Orthorhombic BaVNiAsP from first principles

BaVNiAsP was modelled from BaVNiP2 (I-4m2; itself a constructed crystal) by replacing 50% of the P by As in an ordered pattern.

VASP relaxed the cell in r2SCAN, with PBE PAW potentials (P, V_sv, Ni, As, Ba_sv_GW), a 520 eV cutoff, Gaussian smearing of 0.1 eV. A copy was also relaxed with PBEsol (VASP) and the machine-learned potential PET-OMat-S.

Computing times, on virtual CPUs of a shared Intel Xeon server
Method | k-points | One run
r2SCAN (VASP) | 6×6×6 | not given
PBEsol (VASP) | 6×6×6 | not given
PET-OMat-S | n/a | under 1 s on 1 CPU
PBEsol+DMFT (w2dynamics) | 6×6×6 | 12 min on 8 CPUs
One run is the wall time to compute the 10-atom cell from scratch, at fixed geometry with those k-points, plus any analysis of its bands, orbitals and charges, which differs between methods. DMFT's k-points and times are for primitive cells, which can have fewer atoms, and one run covers its bands and all the iterations of its loop.

r2SCAN tends to overstate a metal's moments. The formation energy's elemental references include orthorhombic P. The density of states is a broadened average over interpolated bands, and can be 20% or more from the value at the Fermi level itself. Bulk BaVNiAsP was computed with parallel spins. At its relaxed geometry under PBEsol, one antiparallel start ends about 70 meV per magnetic atom higher, and no other order was tried. That test may not hold for r2SCAN, which finds much larger moments.

Orthorhombic, C2221 (No. 20), with a = 5.615 Å, b = 12.958 Å, c = 5.604 Å
P 4b (0, 0.0949, 1/4)
As 4b (0, 0.3960, 1/4)
V 4a (0.755, 0, 0)
Ni 4a (0.239, 0, 0)
Ba 4b (0, 0.7492, 1/4)

At 0 K, PET-OMat-S finds no imaginary vibration in a supercell of 80 atoms.

Property | r2SCAN | PBEsol | PET-OMat-S
Formation energy (eV/atom) | −0.966 | −0.845 | −0.785
Spin moment per atom (μB) | 0.21 | 0.20 | n/a
Volume per atom (Å³) | 20.38 | 19.49 | 20.49
Bulk modulus (GPa) | n/a | n/a | 64
Density of states within 0.4 eV of E_F (states/eV per atom) | 0.46 | 0.55 | n/a

It has no band gap in r2SCAN. r2SCAN in the program GPAW has no result, as it didn't converge within the allowed steps. Dynamical mean-field theory (PBEsol+DMFT in w2dynamics; U = 8.5 eV and J = 0.93 eV on Ni d; U = 4.9 eV and J = 0.64 eV on V d; a static U of 2 eV on As p and 2 eV on P p) describes the paramagnet at 600 K. Such results depend on U and J, and some true Mott insulators stay metals. The paramagnet is a metal whose quasiparticles are damped, so its mass enhancement is rough. It has a mass enhancement of 1.9 and unscreened d moments of up to 0.9 μB.